Relaxed structures: Fd-3m MgAl2O4(100) on C2/m Al2O3(100)

1 cell of MgAl2O4(100) on 2 of Al2O3(100), with [01-1] along [001]; the film is strained by +1.8% and −1.6% in the plane and −0.1% along its normal. The learned potential PET-MAD placed the film on the substrate, for up to three pairs of terminations. DFT then relaxed up to 6 Å on each side of the interface, with the rest of the substrate held and the rest of the film rigid, and the same atoms of each slab alone.

The strained slab of Fd-3m MgAl2O4(100) alone (18 Al, 9 Mg and 36 O atoms), relaxed in r2SCAN+rVV10:
63
Lattice="0 5.6097 0 -5.8057 0 0 0 0 32" pbc="T T F"
O -4.506 1.271 6.525
O -0.164 4.032 7.054
Al -5.341 5.598 7.115
Mg -4.418 2.74 7.685
Al -1.161 4.145 8.805
O -2.37 5.558 8.764
O -5.711 0.112 8.878
O -2.533 2.77 8.907
O -5.768 2.707 9.145
Al -1.293 1.351 9.152
Mg -3.995 0.05 9.884
O -1.247 4.062 10.825
O -1.309 1.567 10.949
Al -5.594 2.832 10.979
Al -2.714 2.864 10.952
O -4.135 1.578 11.076
O -4.141 4.107 11.05
Mg -1.239 5.583 12.017
O -5.432 2.843 12.871
O -2.853 2.844 12.871
Al -4.142 1.441 12.983
Al -4.142 4.246 12.983
O -5.431 0.038 13.094
O -2.853 0.038 13.094
Mg -1.24 2.843 13.957
O -4.142 1.295 14.894
O -4.142 4.392 14.893
Al -5.594 0.038 14.996
Al -2.691 0.039 14.996
O -1.239 1.294 15.099
O -1.24 4.392 15.099
Mg -4.142 2.844 16.036
O -5.756 0.039 16.899
O -2.529 0.039 16.899
Al -1.24 1.441 17.01
Al -1.24 4.246 17.01
O -5.756 2.843 17.121
O -2.529 2.843 17.121
Mg -4.142 0.038 17.984
O -1.239 1.587 18.921
O -1.24 4.099 18.921
Al -5.594 2.843 19.024
Al -2.691 2.843 19.024
O -4.142 1.587 19.127
O -4.142 4.099 19.127
Mg -1.299 0.033 20.059
O -5.436 2.84 20.915
O -2.853 2.845 20.938
Al -4.124 1.464 21.043
Al -4.162 4.258 21.023
O -5.449 0.121 21.076
O -2.89 0.053 21.195
Mg -1.232 2.691 22.019
Al -5.662 0.091 22.886
O -4.281 4.399 22.86
O -4.202 1.295 23.142
O -1.125 4.33 23.077
O -1.321 1.154 23.233
Al -2.779 5.554 23.195
Mg -4.236 3.075 24.319
Al -1.269 3.857 24.801
O -2.843 4.49 24.897
O -5.718 3.212 25.47
